Relaxed point defects in HgCaMo2O8 (P2/c)

Each is one defect in a periodic cell, named by the atoms that it adds and removes. Nearby atoms may have rearranged, and its site needn't be the most stable one. Unless it was free, the lattice is the bulk crystal's, which may come from another functional.

One interstitial H atom (Ca8HHg8Mo16O64, charge -1), loosely relaxed in r2SCAN+rVV10:
97
Lattice="10.4231 0 0.251 0 -11.2836 0 -4.9264 0 -10.5427" pbc="T T T"
O -4.134 -8.939 -10.464
O 1.082 -8.938 -10.35
O -1.554 -8.065 -10.406
O 3.687 -8.104 -10.302
O -0.989 -10.861 -10.017
O 4.221 -10.899 -9.893
O -3.552 -6.063 -9.94
O 1.656 -6.117 -9.945
Ca -2.36 -1.39 -9.256
Hg 0.295 -4.272 -9.166
Mo 0.224 -9.902 -9.134
Mo -2.347 -7.096 -9.134
Mo 2.849 -7.116 -9.08
Ca 2.871 -1.439 -9.114
Mo 5.441 -9.941 -9.026
Hg 5.484 -4.258 -8.988
O -3.727 -10.874 -8.428
O 1.472 -10.865 -8.296
O 4.113 -6.16 -8.25
O -1.082 -6.144 -8.319
O -0.643 -8.938 -7.924
O -3.247 -8.031 -7.904
O -1.464 -3.123 -7.92
O 4.547 -9.028 -7.793
O 1.997 -8.066 -7.835
O 1.089 -2.326 -7.806
O 3.696 -3.236 -7.73
O 6.338 -2.388 -7.588
O -1.026 -0.384 -7.437
O 1.615 -5.177 -7.332
O 4.174 -0.482 -7.275
O 6.947 -5.1 -6.989
Ca -2.454 -9.872 -6.594
Mo 0.181 -1.389 -6.611
Ca 2.734 -9.926 -6.474
Hg 0.186 -7.032 -6.51
Mo 2.822 -4.186 -6.485
Mo -2.201 -3.913 -6.505
Hg 5.171 -7.221 -6.405
Mo 5.406 -1.429 -6.409
H 6.753 -5.617 -6.112
O -1.067 -5.011 -5.724
O 1.367 -0.457 -5.685
O 4.032 -5.19 -5.646
O 6.596 -0.421 -5.558
O -0.775 -2.384 -5.458
O 1.928 -3.218 -5.28
O -1.682 -8.067 -5.214
O 4.535 -2.39 -5.193
O 0.918 -8.945 -5.142
O 3.495 -8.167 -5.053
O 6.135 -8.958 -5.01
O 7.177 -3.147 -5.037
O -1.163 -10.865 -4.781
O 4.054 -10.898 -4.665
O 1.502 -6.15 -4.689
O 6.673 -6.139 -4.694
Mo 0.064 -9.905 -3.917
Hg 0.175 -4.254 -3.863
Ca 2.703 -1.438 -3.871
Mo 5.262 -9.922 -3.797
Mo 2.676 -7.154 -3.82
Hg 5.301 -4.27 -3.798
Mo 7.875 -7.111 -3.745
Ca 7.909 -1.382 -3.704
O -1.312 -6.135 -3.192
O 1.31 -10.87 -3.092
O 3.927 -6.174 -3.027
O 6.504 -10.868 -2.944
O -0.801 -8.955 -2.693
O 4.396 -8.962 -2.579
O 1.787 -8.08 -2.578
O 0.889 -2.348 -2.564
O 7.017 -8.066 -2.509
O 3.469 -3.256 -2.51
O 8.71 -3.229 -2.369
O 6.088 -2.357 -2.437
O 1.439 -5.218 -2.058
O 3.987 -0.436 -2.064
O 6.648 -5.217 -2.049
O 9.206 -0.434 -1.927
Ca 2.612 -9.877 -1.252
Hg 0.018 -7.052 -1.291
Mo 0.024 -1.394 -1.337
Hg 5.216 -7.058 -1.181
Mo 2.655 -4.205 -1.24
Mo 7.863 -4.238 -1.172
Mo 5.236 -1.39 -1.221
Ca 7.817 -9.879 -1.137
O 1.254 -0.421 -0.49
O 3.892 -5.18 -0.409
O 6.477 -0.446 -0.359
O 9.096 -5.213 -0.329
O 1.793 -3.223 -0.027
O 4.387 -2.365 -0.01
O 7.025 -3.271 0.065
O 9.618 -2.355 0.144

One interstitial H atom (Ca16HHg16Mo32O128, charge +1), relaxed in r2SCAN+rVV10:
193
Lattice="10.138 0 10.6682 10.7083 0 -10.1662 0.2852 11.2836 -10.4172" pbc="T T T"
O 9.682 10.87 -17.522
Mo 10.9 9.888 -16.681
O 6.918 10.866 -15.979
O 12.142 10.84 -15.846
O 12.668 8.032 -15.375
O 10.043 8.94 -15.442
Hg 10.787 7.081 -14.091
Ca 8.204 9.9 -14.142
Ca 13.424 9.874 -14
O 9.407 5.225 -13.303
O 8.962 8.062 -12.757
O 6.374 8.941 -12.834
O 11.596 8.947 -12.697
O 14.181 8.012 -12.579
O 4.282 10.85 -12.419
O 9.513 10.887 -12.321
O 11.997 6.156 -12.201
O 14.697 10.818 -12.146
Hg 10.687 4.202 -11.583
Mo 5.525 9.893 -11.593
Mo 8.108 7.088 -11.541
Mo 10.739 9.923 -11.479
Mo 13.245 7.1 -11.379
Mo 15.931 9.843 -11.331
O 1.533 10.842 -10.881
O 6.748 10.881 -10.765
O 9.302 6.095 -10.677
O 11.961 10.892 -10.638
O 17.152 10.829 -10.509
O 14.232 5.976 -10.395
O 4.684 8.934 -10.353
O 7.288 8.077 -10.313
O 9.848 8.991 -10.25
O 8.846 3.272 -10.171
O 12.427 8.12 -10.171
O 11.474 2.324 -10.119
O 17.722 8.06 -10.07
O 15.081 8.862 -10.095
O 6.83 5.231 -9.766
O 11.718 5.082 -9.591
H 10.92 4.875 -9.019
Hg 5.46 7.068 -8.995
Ca 2.861 9.869 -9.049
Mo 10.677 1.356 -8.875
Mo 8.101 4.294 -8.946
Hg 10.603 7.245 -8.853
Ca 8.046 9.912 -8.93
Mo 13.332 4.338 -8.777
Ca 13.28 9.913 -8.79
Hg 15.908 7.089 -8.737
Ca 18.487 9.881 -8.677
O 4.104 5.242 -8.199
O 9.495 5.17 -8.155
O 11.949 0.439 -8.034
O 14.648 5.176 -7.95
O 7.322 3.295 -7.722
O 3.618 8.039 -7.651
O 1.031 8.915 -7.742
O 9.909 2.375 -7.641
O 12.575 3.318 -7.592
O 6.239 8.886 -7.608
O 15.078 2.344 -7.475
O 8.83 8.114 -7.532
O 11.468 8.951 -7.476
O 14.07 8.079 -7.419
O 16.669 8.947 -7.366
O 19.26 8.064 -7.296
O 6.903 6.048 -7.209
O 12.119 6.045 -7.163
O 4.172 10.829 -7.208
O 9.38 10.875 -7.093
O 14.588 10.875 -6.957
O 17.219 6.092 -6.922
Hg 5.409 4.257 -6.4
Mo 2.795 7.049 -6.429
Mo 5.394 9.854 -6.373
Ca 8.013 1.43 -6.34
Mo 8.017 7.101 -6.312
Ca 13.227 1.398 -6.192
Hg 10.603 4.249 -6.219
Mo 13.235 7.077 -6.215
Mo 10.597 9.907 -6.245
Hg 15.851 4.226 -6.103
Mo 18.433 7.076 -6.074
Mo 15.818 9.898 -6.13
O 4.019 6.065 -5.575
O 6.631 10.832 -5.561
O 9.273 6.137 -5.509
O 14.467 6.113 -5.379
O 11.834 10.869 -5.416
O 19.66 6.089 -5.232
O 7.143 8.04 -5.088
O 4.54 8.914 -5.127
O 6.172 2.399 -5.027
O 3.56 3.256 -5.043
O 8.762 3.254 -4.955
O 12.363 8.04 -5.003
O 9.743 8.943 -5.019
O 11.388 2.387 -4.914
O 17.599 8.055 -4.852
O 14.97 8.94 -4.889
O 16.599 2.375 -4.764
O 13.979 3.25 -4.822
O 1.497 5.209 -4.638
O 6.715 5.225 -4.588
O 9.306 0.468 -4.497
O 11.931 5.234 -4.494
O 14.511 0.447 -4.345
O 17.114 5.217 -4.317
Mo 5.317 1.455 -3.78
Mo 2.721 4.225 -3.817
Hg 5.299 7.042 -3.774
Mo 10.535 1.439 -3.665
Mo 7.918 4.228 -3.731
Hg 10.539 7.063 -3.651
Ca 7.911 9.879 -3.712
Mo 13.136 4.241 -3.614
Ca 13.138 9.881 -3.594
Mo 15.744 1.422 -3.524
Mo 18.333 4.228 -3.479
Hg 15.744 7.076 -3.534
O 6.543 0.475 -2.958
O 3.897 5.231 -2.915
O 9.128 5.225 -2.895
O 11.767 0.47 -2.836
O 14.356 5.219 -2.773
O 16.971 0.447 -2.697
O 1.87 3.241 -2.605
O 4.459 2.403 -2.531
O 7.081 3.248 -2.511
O 9.684 2.402 -2.433
O 12.302 3.259 -2.395
O 6.074 8.918 -2.42
O 14.897 2.374 -2.285
O 17.509 3.247 -2.25
O 8.666 8.035 -2.345
O 11.298 8.918 -2.296
O 20.085 2.356 -2.182
O 13.884 8.042 -2.214
O 6.585 6.09 -1.962
O 11.829 6.07 -1.852
O 9.208 10.832 -1.88
O 17.018 6.104 -1.712
Ca 2.627 1.405 -1.231
Hg 5.242 4.262 -1.174
Ca 7.843 1.442 -1.116
Hg 10.456 4.252 -1.053
Mo 7.833 7.058 -1.124
Mo 10.448 9.868 -1.054
Ca 13.062 1.436 -0.987
Mo 13.054 7.053 -0.998
Ca 18.257 1.4 -0.859
Hg 15.669 4.247 -0.931
O 9.048 6.071 -0.281
O 14.279 6.076 -0.153
O 5.977 2.401 0.191
O 3.328 3.301 0.177
O 12.233 8.043 0.224
O 9.608 8.901 0.179
O 11.22 2.407 0.31
O 8.576 3.284 0.259
O 16.417 2.366 0.418
O 13.815 3.272 0.399
O 3.923 0.463 0.609
O 6.509 5.247 0.626
O 9.141 0.487 0.725
O 11.769 5.241 0.779
O 14.341 0.454 0.859
O 19.535 0.43 0.973
Mo 5.185 1.402 1.433
Mo 7.764 4.28 1.477
Mo 10.389 1.44 1.552
Mo 13.004 4.268 1.621
Hg 10.391 7.062 1.555
Mo 15.593 1.419 1.671
O 6.437 0.445 2.252
O 9.004 5.24 2.318
O 11.63 0.477 2.383
O 16.848 0.473 2.495
O 6.966 3.273 2.697
O 9.556 2.401 2.794
O 12.187 3.275 2.841
O 14.789 2.404 2.916
O 11.71 6.066 3.4
Ca 7.711 1.424 4.083
Ca 12.935 1.44 4.219
Hg 10.317 4.248 4.158
O 11.093 2.379 5.528
O 8.467 3.252 5.467
O 9.013 0.441 5.921
O 14.226 0.476 6.068
Mo 10.246 1.407 6.752
O 11.474 0.445 7.596

One interstitial H atom (Ca8HHg8Mo16O64, charge +1), loosely relaxed in HSE06:
97
Lattice="10.4231 0 0.251 0 -11.2836 0 -4.9264 0 -10.5427" pbc="T T T"
O -4.182 -8.971 -10.501
O 1.02 -8.927 -10.369
O -1.606 -7.953 -10.364
O 3.583 -7.978 -10.305
O -3.912 -6.207 -9.98
O -1.009 -10.824 -9.909
O 1.589 -6.046 -9.871
O 4.188 -10.839 -9.801
Mo -2.282 -6.915 -9.169
H 5.719 -6.412 -9.157
Ca -2.342 -1.4 -9.165
Mo 0.27 -9.909 -9.117
Mo 2.894 -6.957 -9.083
Hg 0.285 -4.199 -9.098
Ca 2.838 -1.393 -9.053
Mo 5.479 -9.933 -9.009
Hg 5.392 -4.045 -8.978
O -3.672 -10.831 -8.431
O -0.953 -6.103 -8.356
O 1.542 -10.829 -8.321
O 4.306 -6.112 -8.315
O -2.984 -7.95 -8.001
O -0.479 -8.948 -7.861
O 2.165 -7.959 -7.863
O 4.741 -8.917 -7.78
O -1.572 -3.231 -7.775
O 1.031 -2.395 -7.704
O 3.62 -3.181 -7.634
O 6.241 -2.357 -7.601
O -3.472 -5.273 -7.541
O 1.744 -5.244 -7.283
O -0.998 -0.453 -7.33
O 4.214 -0.414 -7.195
Ca -2.391 -9.892 -6.588
Mo -2.379 -4.246 -6.595
Ca 2.826 -9.867 -6.468
Hg 0.248 -7.064 -6.489
Mo 0.199 -1.422 -6.49
Hg 5.383 -7.05 -6.361
Mo 2.841 -4.189 -6.412
Mo 5.405 -1.404 -6.37
O -1.127 -5.178 -5.773
O 1.444 -0.468 -5.7
O 4.097 -5.141 -5.622
O 6.651 -0.471 -5.568
O -1.646 -8.044 -5.231
O 1.97 -3.287 -5.183
O -0.643 -2.345 -5.247
O 0.977 -8.929 -5.145
O 6.179 -8.91 -5.054
O 3.572 -8.043 -5.057
O 7.179 -3.311 -5.137
O 4.56 -2.338 -5.136
O -1.092 -10.836 -4.737
O 4.118 -10.807 -4.571
O 1.536 -6.12 -4.647
O 6.723 -6.104 -4.617
Mo 0.125 -9.876 -3.921
Hg 0.08 -4.226 -3.92
Mo 5.335 -9.822 -3.789
Mo 2.733 -7.103 -3.823
Mo 7.918 -7.095 -3.776
Hg 5.318 -4.243 -3.772
Ca 2.72 -1.416 -3.824
Ca 7.913 -1.423 -3.721
O -1.324 -6.105 -3.178
O 1.336 -10.837 -3.094
O 6.536 -10.808 -2.985
O 3.898 -6.101 -2.965
O -0.731 -8.934 -2.696
O 1.888 -8.059 -2.608
O 7.098 -8.063 -2.559
O 4.486 -8.897 -2.539
O 0.859 -2.341 -2.514
O 3.447 -3.313 -2.397
O 6.052 -2.367 -2.421
O 8.627 -3.29 -2.348
O 1.268 -5.125 -2.048
O 6.532 -5.193 -1.947
O 3.98 -0.508 -1.948
O 9.208 -0.451 -1.884
Hg -0.007 -7.091 -1.435
Mo 0.014 -1.387 -1.302
Ca 2.639 -9.887 -1.227
Hg 5.273 -7.049 -1.184
Mo 2.511 -4.206 -1.215
Mo 5.218 -1.462 -1.159
Ca 7.829 -9.884 -1.118
Mo 7.787 -4.232 -1.132
O 1.218 -0.419 -0.468
O 6.423 -0.464 -0.367
O 3.496 -5.322 -0.261
O 8.965 -5.221 -0.294
O 1.726 -3.194 -0.004
O 7.005 -3.231 0.089
O 4.397 -2.426 0.082
O 9.569 -2.333 0.161

One interstitial H atom (Ca8HHg8Mo16O64, atomic moments summing to 0.8 μB), loosely relaxed in HSE06:
97
Lattice="10.4231 0 0.251 0 -11.2836 0 -4.9264 0 -10.5427" pbc="T T T"
O -4.166 -8.972 -10.492
O 1.04 -8.939 -10.358
O -1.578 -7.975 -10.373
O 3.618 -8.004 -10.323
O -3.889 -6.204 -9.961
O -1.006 -10.828 -9.921
O 1.619 -6.067 -9.869
O 4.194 -10.846 -9.815
Mo -2.288 -6.964 -9.161
H 5.733 -6.406 -9.15
Ca -2.341 -1.403 -9.167
Mo 0.268 -9.913 -9.116
Mo 2.898 -7.007 -9.083
Hg 0.283 -4.213 -9.101
Ca 2.838 -1.394 -9.054
Mo 5.477 -9.937 -9.011
Hg 5.389 -4.047 -8.979
O -3.678 -10.835 -8.426
O -0.99 -6.109 -8.35
O 1.535 -10.835 -8.309
O 4.288 -6.131 -8.325
O -3.026 -7.972 -7.979
O -0.502 -8.951 -7.874
O 4.716 -8.93 -7.791
O 2.134 -7.981 -7.848
O -1.571 -3.219 -7.778
O 1.036 -2.375 -7.699
O 3.627 -3.165 -7.637
O 6.244 -2.34 -7.598
O -3.507 -5.236 -7.513
O 1.719 -5.209 -7.281
O -1.001 -0.44 -7.341
O 4.211 -0.404 -7.206
Ca -2.395 -9.888 -6.588
Mo -2.388 -4.224 -6.589
Ca 2.821 -9.863 -6.466
Hg 0.248 -7.053 -6.49
Mo 0.197 -1.405 -6.492
Hg 5.383 -7.038 -6.359
Mo 2.831 -4.168 -6.413
Mo 5.4 -1.392 -6.373
O -1.141 -5.166 -5.767
O 1.443 -0.459 -5.69
O 4.082 -5.13 -5.624
O 6.648 -0.464 -5.565
O -0.652 -2.331 -5.259
O -1.638 -8.058 -5.233
O 1.954 -3.275 -5.175
O 0.983 -8.945 -5.136
O 3.582 -8.06 -5.06
O 7.166 -3.296 -5.121
O 4.55 -2.325 -5.143
O 6.185 -8.926 -5.045
O -1.093 -10.847 -4.749
O 4.118 -10.821 -4.584
O 1.537 -6.137 -4.648
O 6.725 -6.12 -4.602
Mo 0.124 -9.891 -3.921
Hg 0.08 -4.237 -3.918
Mo 5.333 -9.838 -3.79
Mo 2.731 -7.124 -3.823
Mo 7.918 -7.118 -3.771
Hg 5.319 -4.251 -3.773
Ca 2.72 -1.422 -3.825
Ca 7.913 -1.427 -3.725
O -1.321 -6.128 -3.174
O 1.335 -10.849 -3.084
O 6.533 -10.82 -2.977
O 3.9 -6.122 -2.973
O -0.74 -8.95 -2.706
O 1.874 -8.07 -2.602
O 7.084 -8.078 -2.551
O 4.473 -8.917 -2.549
O 0.868 -2.332 -2.513
O 3.461 -3.309 -2.412
O 8.644 -3.274 -2.361
O 6.062 -2.352 -2.415
O 1.291 -5.127 -2.043
O 3.98 -0.5 -1.96
O 6.549 -5.172 -1.94
O 9.212 -0.444 -1.897
Hg -0.01 -7.083 -1.43
Mo 0.019 -1.376 -1.309
Ca 2.641 -9.882 -1.229
Hg 5.271 -7.039 -1.181
Mo 2.53 -4.197 -1.214
Mo 5.222 -1.446 -1.161
Ca 7.831 -9.882 -1.122
Mo 7.799 -4.205 -1.131
O 1.223 -0.412 -0.465
O 6.427 -0.451 -0.359
O 3.539 -5.299 -0.269
O 8.993 -5.183 -0.302
O 1.732 -3.186 -0.006
O 7.001 -3.212 0.093
O 4.393 -2.407 0.071
O 9.569 -2.318 0.149

One interstitial H atom (Ca8HHg8Mo16O64, charge -1), loosely relaxed in HSE06:
97
Lattice="10.4231 0 0.251 0 -11.2836 0 -4.9264 0 -10.5427" pbc="T T T"
O -4.152 -8.951 -10.462
O -1.569 -8.048 -10.402
O 1.066 -8.948 -10.349
O 3.672 -8.091 -10.299
O -0.984 -10.848 -9.997
O 4.228 -10.889 -9.873
O -3.552 -6.074 -9.924
O 1.657 -6.133 -9.928
Ca -2.362 -1.393 -9.256
Hg 0.29 -4.273 -9.166
Mo 0.228 -9.904 -9.138
Mo -2.347 -7.092 -9.138
Mo 2.854 -7.113 -9.082
Ca 2.866 -1.441 -9.111
Mo 5.442 -9.941 -9.027
Hg 5.475 -4.257 -8.994
O -3.731 -10.862 -8.448
O 1.47 -10.849 -8.313
O -1.092 -6.154 -8.333
O 4.11 -6.173 -8.264
O -0.621 -8.953 -7.933
O -3.227 -8.017 -7.914
O -1.485 -3.139 -7.908
O 4.571 -9.035 -7.798
O 2.019 -8.053 -7.846
O 1.063 -2.31 -7.798
O 3.675 -3.25 -7.72
O 6.313 -2.38 -7.584
O -1.022 -0.397 -7.42
O 1.618 -5.163 -7.319
O 4.179 -0.498 -7.257
O 6.948 -5.088 -6.974
Ca -2.452 -9.87 -6.595
Mo 0.176 -1.388 -6.605
Ca 2.74 -9.923 -6.474
Hg 0.189 -7.032 -6.515
Mo 2.82 -4.19 -6.483
Mo -2.197 -3.918 -6.498
Hg 5.171 -7.226 -6.407
Mo 5.403 -1.43 -6.407
H 6.757 -5.608 -6.113
O 4.026 -5.182 -5.66
O -1.067 -5.001 -5.73
O 1.363 -0.47 -5.702
O 6.591 -0.437 -5.575
O -0.764 -2.376 -5.461
O 1.946 -3.232 -5.282
O -1.694 -8.054 -5.211
O 4.553 -2.377 -5.194
O 0.902 -8.961 -5.143
O 3.484 -8.151 -5.055
O 6.119 -8.973 -5.01
O 7.197 -3.155 -5.04
O -1.156 -10.857 -4.765
O 1.509 -6.162 -4.677
O 6.68 -6.147 -4.683
O 4.061 -10.887 -4.645
Mo 0.066 -9.907 -3.922
Hg 0.175 -4.254 -3.859
Ca 2.703 -1.441 -3.865
Mo 5.265 -9.922 -3.8
Mo 2.681 -7.152 -3.826
Mo 7.875 -7.109 -3.752
Hg 5.303 -4.271 -3.796
Ca 7.908 -1.383 -3.699
O -1.317 -6.15 -3.209
O 1.306 -10.856 -3.111
O 6.501 -10.854 -2.963
O 3.922 -6.183 -3.042
O -0.778 -8.967 -2.703
O 4.421 -8.974 -2.586
O 1.81 -8.067 -2.59
O 0.866 -2.334 -2.555
O 7.038 -8.053 -2.52
O 3.451 -3.271 -2.499
O 8.691 -3.242 -2.356
O 6.067 -2.342 -2.427
O 1.439 -5.207 -2.042
O 6.65 -5.201 -2.03
O 3.991 -0.449 -2.043
O 9.21 -0.448 -1.908
Ca 2.615 -9.874 -1.254
Hg 0.019 -7.052 -1.296
Mo 0.023 -1.391 -1.333
Hg 5.217 -7.055 -1.186
Mo 2.65 -4.208 -1.238
Mo 7.859 -4.239 -1.167
Mo 5.234 -1.387 -1.216
Ca 7.819 -9.877 -1.138
O 1.248 -0.431 -0.506
O 3.883 -5.169 -0.422
O 6.471 -0.456 -0.375
O 9.087 -5.204 -0.345
O 1.806 -3.237 -0.03
O 4.403 -2.351 -0.011
O 7.035 -3.286 0.064
O 9.631 -2.34 0.142
